Relaxed structures from a DFT study of interstitial Cu at the Ga core of the 30° Shockley partial in GaAs (F-43m)

They can include metastable forms and reference structures, such as a clean host or a free molecule. Learned potentials proposed many of the starting structures, and made any amorphous part.

The defect in the dipole's cell (As288CuGa288, charge -1), relaxed in r2SCAN:
577
Lattice="21.4436 -19.6645 0.9696 20.3312 19.6645 -0.8532 0 0 16.0337" pbc="T T T"
As 12.492 9.4 -0.359
Ga 28.726 10.247 -0.278
As 17.192 6.131 -0.185
Ga 26.453 6.953 -0.194
As 19.488 9.398 -0.162
As 26.429 9.401 -0.2
Ga 14.825 10.209 -0.235
Ga 21.805 10.215 -0.152
As 14.852 12.673 -0.21
As 21.913 2.856 -0.068
Ga 17.248 3.675 -0.121
Ga 24.212 3.68 -0.087
As 24.15 6.13 -0.144
Ga 19.51 6.943 -0.148
As 21.811 12.669 -0.118
Ga 17.185 13.483 -0.132
Ga 24.125 13.494 -0.141
As 24.158 15.946 -0.066
Ga 15.156 0.393 0.04
Ga 22.033 0.404 0.049
As 17.246 15.94 -0.048
Ga 19.58 16.775 -0.016
As 12.893 -0.435 0.067
Ga 12.952 -2.888 0.266
Ga 26.853 -2.865 0.253
As 29.285 -6.949 0.41
As 31.628 -3.623 0.423
Ga 10.73 -6.247 0.473
Ga 31.614 -6.102 0.508
As 10.716 -3.842 0.476
As 8.398 -6.99 0.608
Ga 6.132 -2.869 0.744
Ga 33.977 -2.842 0.828
As 6.213 -0.407 0.935
Ga 3.957 0.422 0.979
As 34.032 -0.373 1.128
As 41.203 -0.426 1.11
Ga 38.932 0.422 1.163
As 4.227 2.877 1.214
Ga 6.596 3.665 1.292
As 6.641 6.133 1.38
Ga 34.479 3.77 1.498
As 34.526 6.203 1.533
Ga 8.986 6.919 1.553
Ga 11.326 10.241 1.621
As 11.415 2.794 1.677
As 32.181 3.007 1.684
As 13.685 6.121 1.719
Ga 29.904 7.01 1.678
As 29.893 9.444 1.7
Ga 13.728 3.657 1.79
As 27.619 6.145 1.802
Ga 16.01 6.939 1.804
As 15.998 9.4 1.783
As 22.961 9.395 1.849
Ga 18.323 10.212 1.839
Ga 25.27 10.214 1.813
As 25.267 12.661 1.846
As 18.432 2.857 1.907
As 25.376 2.861 1.923
Ga 20.739 3.674 1.923
Ga 27.667 3.692 1.87
As 20.678 6.127 1.865
Ga 22.988 6.944 1.86
As 18.339 12.67 1.874
Ga 20.662 13.49 1.896
As 9.513 -0.609 1.95
As 29.999 -0.42 2.002
Ga 25.505 0.409 2.035
As 20.71 15.945 1.978
Ga 23.032 16.781 1.963
As 16.29 -0.416 2.08
As 23.213 -0.419 2.061
Ga 11.703 0.359 2.05
Ga 18.578 0.407 2.053
As 18.732 -16.782 2.206
Ga 21.05 -15.952 2.179
As 21.042 -3.684 2.192
Ga 16.401 -2.867 2.204
Ga 23.351 -2.87 2.2
As 21.109 -13.498 2.254
Ga 16.502 -12.658 2.309
Ga 23.433 -12.683 2.268
As 16.504 -10.212 2.332
As 23.45 -10.226 2.294
Ga 18.814 -9.4 2.29
Ga 25.776 -9.418 2.342
As 25.763 -6.96 2.314
As 18.791 -6.949 2.272
Ga 14.157 -6.146 2.338
Ga 21.101 -6.136 2.259
As 14.111 -3.698 2.276
As 28.042 -3.686 2.3
Ga 30.36 -2.835 2.344
Ga 28.087 -6.144 2.388
Ga 32.099 0.681 2.426
As 30.447 -10.265 2.486
Ga 11.88 -9.432 2.457
As 11.869 -7.001 2.479
As 32.789 -6.945 2.545
Ga 9.554 -2.961 2.464
Ga 7.24 -6.182 2.632
Ga 35.126 -6.152 2.747
As 7.253 -3.749 2.7
As 35.177 -3.685 2.824
Ga 37.532 -2.889 2.925
Ga 7.534 0.385 2.934
As 2.821 -0.419 2.974
Ga 0.547 0.422 3.031
As 37.724 -0.426 3.112
Ga 35.453 0.431 3.211
As 7.788 2.832 3.302
As 35.606 2.891 3.453
Ga 10.166 3.585 3.605
As 10.162 6.074 3.59
Ga 33.376 7.007 3.56
Ga 31.071 3.865 3.702
As 31.048 6.275 3.686
Ga 12.49 6.924 3.697
As 12.494 9.403 3.651
Ga 28.737 10.238 3.727
As 14.932 2.847 3.836
As 17.19 6.127 3.824
Ga 26.459 6.96 3.812
As 19.489 9.396 3.846
As 26.432 9.407 3.807
Ga 14.823 10.221 3.772
As 14.842 12.689 3.797
As 21.913 2.856 3.94
As 28.834 2.867 3.86
Ga 17.247 3.67 3.891
Ga 24.211 3.678 3.921
As 24.156 6.13 3.863
Ga 19.508 6.941 3.861
Ga 21.806 10.215 3.857
As 21.816 12.67 3.89
Ga 17.176 13.493 3.876
Ga 24.131 13.494 3.867
As 24.172 15.948 3.94
Ga 28.89 0.388 4.027
As 17.228 15.952 3.962
Ga 19.562 16.78 3.992
As 12.809 -0.439 4.113
As 19.759 -0.415 4.064
As 26.615 -0.422 4.082
Ga 15.098 0.397 4.063
Ga 22.05 0.405 4.053
As 22.186 -16.781 4.175
Ga 17.586 -15.951 4.224
Ga 24.524 -15.957 4.192
As 17.573 -3.686 4.21
As 24.527 -3.693 4.228
Ga 19.872 -2.866 4.185
As 17.64 -13.496 4.296
As 24.588 -13.499 4.274
Ga 19.956 -12.678 4.265
Ga 26.925 -12.695 4.343
As 19.967 -10.223 4.292
Ga 15.349 -9.398 4.347
Ga 22.285 -9.41 4.294
As 15.326 -6.954 4.333
As 22.266 -6.956 4.274
Ga 17.629 -6.135 4.276
Ga 24.584 -6.147 4.302
Ga 12.943 -2.887 4.279
Ga 26.84 -2.868 4.268
As 13.048 -10.227 4.438
As 26.951 -10.229 4.359
As 29.293 -6.94 4.416
As 31.648 -3.59 4.415
Ga 29.285 -9.417 4.465
Ga 10.699 -6.165 4.485
Ga 31.622 -6.078 4.509
As 10.664 -3.722 4.49
As 8.395 -6.988 4.615
Ga 6.16 -2.892 4.746
Ga 34.027 -2.857 4.837
As 6.31 -0.431 4.901
Ga 32.23 0.656 4.912
Ga 4.029 0.415 4.967
As 41.129 -0.418 5.12
As 34.357 -0.433 5.232
Ga 38.839 0.421 5.178
As 4.241 2.875 5.217
Ga 6.603 3.671 5.293
As 6.645 6.137 5.383
Ga 34.501 3.774 5.487
As 34.535 6.206 5.54
As 32.222 2.988 5.648
Ga 8.99 6.92 5.561
Ga 11.325 10.248 5.627
As 11.395 2.797 5.684
As 13.681 6.115 5.73
Ga 29.898 7.023 5.718
As 29.891 9.453 5.723
Ga 13.721 3.647 5.803
Ga 27.662 3.696 5.843
As 27.615 6.148 5.811
Ga 16.006 6.938 5.81
As 15.997 9.399 5.787
Ga 18.322 10.213 5.845
Ga 25.271 10.211 5.823
As 18.437 2.858 5.916
As 25.372 2.861 5.933
Ga 20.744 3.673 5.934
As 20.681 6.126 5.873
Ga 22.991 6.942 5.867
As 22.962 9.393 5.857
As 18.34 12.67 5.875
As 25.265 12.657 5.858
Ga 20.662 13.492 5.9
As 30.229 -0.354 5.988
As 20.712 15.948 5.976
Ga 23.034 16.785 5.963
As 16.309 -0.418 6.065
As 23.193 -0.421 6.085
Ga 11.591 0.363 6.089
Ga 18.594 0.407 6.051
Ga 25.474 0.409 6.069
As 18.711 -16.783 6.214
Ga 21.036 -15.955 6.187
As 21.039 -3.685 6.205
Ga 16.405 -2.869 6.206
Ga 23.347 -2.871 6.212
As 21.104 -13.498 6.262
Ga 16.508 -12.655 6.316
Ga 23.429 -12.68 6.277
As 16.506 -10.21 6.342
As 23.452 -10.222 6.302
Ga 18.815 -9.398 6.301
As 25.774 -6.95 6.321
As 18.79 -6.949 6.284
Ga 14.161 -6.147 6.341
Ga 21.099 -6.136 6.27
As 14.115 -3.7 6.278
As 28.07 -3.662 6.301
Ga 30.392 -2.792 6.337
Ga 25.78 -9.411 6.35
Ga 28.101 -6.127 6.392
As 30.449 -10.263 6.494
Ga 11.881 -9.432 6.451
As 11.871 -7.001 6.453
As 32.786 -6.936 6.551
Ga 7.238 -6.189 6.644
Ga 9.539 -2.968 6.558
As 7.24 -3.757 6.727
Ga 35.125 -6.151 6.769
As 35.17 -3.687 6.863
Ga 37.523 -2.879 6.948
As 2.836 -0.414 6.946
As 9.573 -0.602 7.014
Ga 0.556 0.422 7.003
Ga 7.396 0.398 6.964
As 37.698 -0.417 7.187
Ga 35.419 0.462 7.289
As 7.764 2.834 7.311
As 35.601 2.913 7.471
Ga 10.156 3.575 7.622
As 10.157 6.068 7.601
Ga 33.375 7.003 7.567
Ga 31.073 3.75 7.681
As 31.07 6.195 7.684
Ga 12.485 6.924 7.705
As 12.492 9.403 7.657
Ga 28.726 10.247 7.739
As 14.94 2.845 7.843
As 17.192 6.131 7.831
Ga 26.456 6.95 7.824
As 26.43 9.399 7.818
Ga 14.825 10.211 7.78
As 14.852 12.675 7.804
Ga 28.985 0.453 7.948
As 28.81 2.894 7.857
Ga 17.248 3.675 7.896
Ga 24.218 3.678 7.933
As 24.153 6.129 7.875
Ga 19.51 6.944 7.868
As 19.488 9.399 7.853
Ga 21.805 10.216 7.864
As 21.81 12.671 7.897
Ga 17.184 13.487 7.882
Ga 24.125 13.495 7.875
As 24.156 15.947 7.949
As 21.917 2.855 7.953
As 17.245 15.944 7.963
Ga 19.578 16.778 7.998
As 12.893 -0.435 8.084
As 19.748 -0.413 8.084
As 26.698 -0.41 8.057
Ga 15.155 0.393 8.057
Ga 22.044 0.404 8.079
As 22.188 -16.782 8.175
Ga 24.526 -15.959 8.194
Ga 17.584 -15.946 8.24
As 17.567 -3.683 8.222
As 24.541 -3.683 8.234
Ga 19.868 -2.865 8.196
As 17.642 -13.492 8.306
As 24.589 -13.5 8.277
Ga 19.957 -12.675 8.275
Ga 26.927 -12.699 8.349
As 19.972 -10.221 8.3
Ga 22.289 -9.406 8.303
As 15.319 -6.955 8.344
As 22.273 -6.951 8.281
Ga 17.623 -6.133 8.286
Ga 24.592 -6.139 8.308
Ga 12.952 -2.888 8.283
Ga 26.858 -2.86 8.267
As 13.037 -10.222 8.446
As 26.951 -10.231 8.367
Ga 15.343 -9.401 8.357
As 29.292 -6.938 8.424
As 31.637 -3.59 8.424
Ga 29.284 -9.416 8.471
Ga 10.73 -6.247 8.49
Ga 31.619 -6.077 8.518
As 10.716 -3.842 8.493
As 8.398 -6.989 8.625
Ga 6.13 -2.869 8.759
Ga 33.994 -2.824 8.862
As 6.21 -0.407 8.949
Ga 3.952 0.422 8.991
As 41.197 -0.423 9.12
Ga 38.923 0.421 9.167
As 4.225 2.877 9.229
As 34.177 -0.371 9.256
Ga 6.595 3.666 9.308
As 6.641 6.134 9.396
Ga 34.497 3.765 9.514
As 34.532 6.201 9.551
Ga 8.986 6.921 9.569
Ga 11.326 10.246 9.635
As 11.414 2.794 9.693
As 32.192 3.022 9.697
As 13.685 6.121 9.735
Ga 29.907 7.015 9.695
As 29.894 9.448 9.718
Ga 13.727 3.657 9.806
As 27.624 6.144 9.822
Ga 16.009 6.94 9.819
As 15.998 9.4 9.798
Ga 25.27 10.215 9.829
As 18.433 2.858 9.924
As 25.387 2.86 9.945
Ga 20.739 3.675 9.94
Ga 27.677 3.69 9.884
As 20.678 6.128 9.881
Ga 22.988 6.945 9.876
As 22.961 9.396 9.865
Ga 18.323 10.213 9.855
As 18.339 12.671 9.888
As 25.266 12.661 9.862
Ga 20.661 13.491 9.912
As 9.511 -0.609 9.964
As 30.046 -0.415 10.01
As 20.71 15.946 9.993
Ga 23.031 16.782 9.978
As 16.29 -0.416 10.097
As 23.246 -0.414 10.088
Ga 11.7 0.359 10.066
Ga 18.577 0.407 10.071
Ga 25.551 0.409 10.067
As 18.728 -16.782 10.218
Ga 21.046 -15.952 10.193
As 21.049 -3.68 10.21
Ga 16.401 -2.866 10.221
Ga 23.36 -2.866 10.219
As 21.109 -13.497 10.269
Ga 16.506 -12.656 10.326
Ga 23.433 -12.682 10.284
As 16.507 -10.21 10.35
As 23.452 -10.224 10.31
Ga 18.817 -9.397 10.307
As 25.768 -6.955 10.33
As 18.794 -6.947 10.289
Ga 21.105 -6.133 10.277
As 14.111 -3.697 10.293
As 28.052 -3.68 10.314
Ga 32.178 0.659 10.264
Ga 25.778 -9.415 10.358
Ga 14.158 -6.144 10.355
Ga 28.093 -6.139 10.402
Ga 30.373 -2.836 10.358
As 30.448 -10.262 10.501
Ga 11.882 -9.431 10.475
As 11.87 -7 10.496
Ga 9.553 -2.96 10.48
As 32.79 -6.937 10.557
Ga 7.239 -6.182 10.649
As 7.252 -3.749 10.716
Ga 35.132 -6.159 10.767
As 35.19 -3.697 10.843
Ga 37.547 -2.891 10.947
Ga 7.531 0.385 10.949
As 2.821 -0.418 10.988
Ga 0.548 0.423 11.043
As 37.788 -0.435 11.156
Ga 35.523 0.399 11.211
As 7.787 2.831 11.318
As 35.622 2.874 11.469
Ga 10.165 3.585 11.621
As 10.161 6.074 11.606
Ga 33.387 7.011 11.576
Ga 31.088 3.878 11.718
As 31.057 6.285 11.703
Ga 12.489 6.924 11.713
As 12.493 9.403 11.666
Ga 28.736 10.24 11.744
As 17.189 6.128 11.841
Ga 26.459 6.961 11.828
As 26.432 9.408 11.823
Ga 14.824 10.214 11.79
As 14.847 12.68 11.816
As 14.931 2.848 11.852
As 28.855 2.887 11.887
Ga 17.245 3.671 11.906
Ga 24.213 3.68 11.936
As 24.156 6.132 11.879
Ga 19.507 6.942 11.877
As 19.488 9.397 11.862
Ga 21.805 10.216 11.873
As 21.815 12.671 11.906
Ga 17.18 13.486 11.895
Ga 24.13 13.495 11.883
As 21.915 2.857 11.956
As 17.236 15.944 11.983
As 24.171 15.949 11.957
Ga 19.569 16.778 12.012
As 12.806 -0.439 12.129
As 19.763 -0.413 12.078
As 26.697 -0.41 12.123
Ga 15.094 0.397 12.078
Ga 22.056 0.406 12.066
Ga 28.992 0.422 12.06
As 22.185 -16.78 12.189
Ga 17.591 -15.951 12.242
Ga 24.523 -15.957 12.208
As 17.575 -3.684 12.227
As 24.542 -3.683 12.246
Ga 19.874 -2.864 12.2
As 17.646 -13.495 12.313
As 24.588 -13.498 12.29
Ga 19.959 -12.676 12.282
As 19.971 -10.22 12.309
Ga 22.289 -9.406 12.31
As 15.328 -6.952 12.35
As 22.272 -6.95 12.29
Ga 17.631 -6.133 12.293
Ga 24.592 -6.14 12.319
Ga 12.942 -2.887 12.295
Ga 26.86 -2.863 12.288
Ga 26.926 -12.694 12.359
As 26.952 -10.228 12.375
Ga 15.352 -9.395 12.364
As 29.296 -6.938 12.433
As 31.65 -3.589 12.437
As 13.052 -10.224 12.455
Ga 29.286 -9.417 12.481
Ga 10.698 -6.163 12.501
Ga 31.625 -6.08 12.526
As 10.662 -3.721 12.507
As 8.394 -6.986 12.632
Ga 32.322 0.72 12.739
Ga 6.16 -2.892 12.763
Ga 34.034 -2.878 12.853
As 6.309 -0.43 12.917
Ga 4.028 0.416 12.983
As 41.16 -0.421 13.146
Ga 38.881 0.423 13.205
As 4.24 2.875 13.233
As 34.428 -0.455 13.266
Ga 6.602 3.67 13.309
As 6.644 6.136 13.4
Ga 34.528 3.776 13.498
As 34.544 6.208 13.558
Ga 8.989 6.918 13.577
Ga 11.325 10.243 13.644
As 11.394 2.797 13.7
As 32.243 3 13.67
As 13.68 6.115 13.746
Ga 29.899 7.023 13.734
As 29.892 9.453 13.74
Ga 13.72 3.647 13.82
As 27.615 6.151 13.827
Ga 16.006 6.936 13.828
As 15.997 9.397 13.806
Ga 25.27 10.212 13.839
As 18.436 2.859 13.931
As 25.371 2.862 13.947
Ga 20.742 3.674 13.948
Ga 27.659 3.701 13.867
As 20.68 6.127 13.888
Ga 22.989 6.944 13.882
As 22.961 9.394 13.873
Ga 18.323 10.21 13.863
As 18.342 12.667 13.895
As 25.264 12.658 13.874
Ga 20.664 13.49 13.918
As 20.715 15.945 13.996
Ga 23.037 16.784 13.982
As 16.306 -0.418 14.079
As 23.199 -0.42 14.094
As 30.344 -0.358 14.127
Ga 11.59 0.363 14.106
Ga 18.59 0.408 14.062
Ga 25.483 0.41 14.077
As 18.72 -16.78 14.233
Ga 21.043 -15.953 14.206
As 21.042 -3.683 14.22
Ga 16.404 -2.869 14.221
Ga 23.35 -2.87 14.226
As 21.107 -13.497 14.279
Ga 16.515 -12.651 14.331
Ga 23.432 -12.678 14.294
As 23.454 -10.22 14.319
Ga 18.818 -9.396 14.317
As 18.792 -6.947 14.3
As 25.777 -6.948 14.339
Ga 21.102 -6.135 14.286
As 14.114 -3.7 14.294
As 28.077 -3.662 14.324
As 16.509 -10.206 14.359
Ga 25.781 -9.41 14.367
Ga 14.161 -6.147 14.357
Ga 28.105 -6.128 14.411
Ga 30.409 -2.818 14.382
As 30.448 -10.266 14.511
Ga 11.881 -9.431 14.467
As 11.87 -7 14.469
As 32.785 -6.942 14.569
Ga 9.538 -2.967 14.575
Ga 7.238 -6.188 14.662
As 7.239 -3.756 14.744
Ga 35.127 -6.164 14.787
As 35.174 -3.702 14.878
Ga 37.529 -2.893 14.967
As 9.573 -0.602 15.033
As 2.846 -0.416 14.968
Ga 0.57 0.421 15.03
Ga 7.396 0.398 14.982
Cu 32.61 0.057 15.135
As 37.742 -0.432 15.21
Ga 35.487 0.473 15.308
As 7.764 2.834 15.327
As 35.612 2.921 15.496
Ga 10.155 3.575 15.639
As 10.156 6.067 15.618
Ga 33.373 7.002 15.58
Ga 31.066 3.742 15.709
As 31.068 6.189 15.699
Ga 12.485 6.922 15.722
As 14.939 2.844 15.86
As 28.8 2.89 15.876
Ga 28.951 0.448 15.998
As 19.74 -0.414 16.093
As 26.672 -0.416 16.074
As 22.191 -16.782 16.195
Ga 24.529 -15.959 16.212
As 17.565 -3.684 16.237
Ga 19.865 -2.866 16.21
Ga 17.596 -15.941 16.26
As 17.645 -13.488 16.324
As 24.589 -13.501 16.295
Ga 19.96 -12.674 16.293
As 19.972 -10.22 16.318
Ga 22.289 -9.406 16.32
As 22.272 -6.952 16.298
Ga 17.622 -6.134 16.302
Ga 24.591 -6.142 16.326
As 24.537 -3.686 16.251
Ga 26.927 -12.701 16.366
As 26.949 -10.235 16.384
Ga 15.342 -9.402 16.373
As 15.318 -6.956 16.36
As 13.036 -10.224 16.461
Ga 29.281 -9.423 16.489
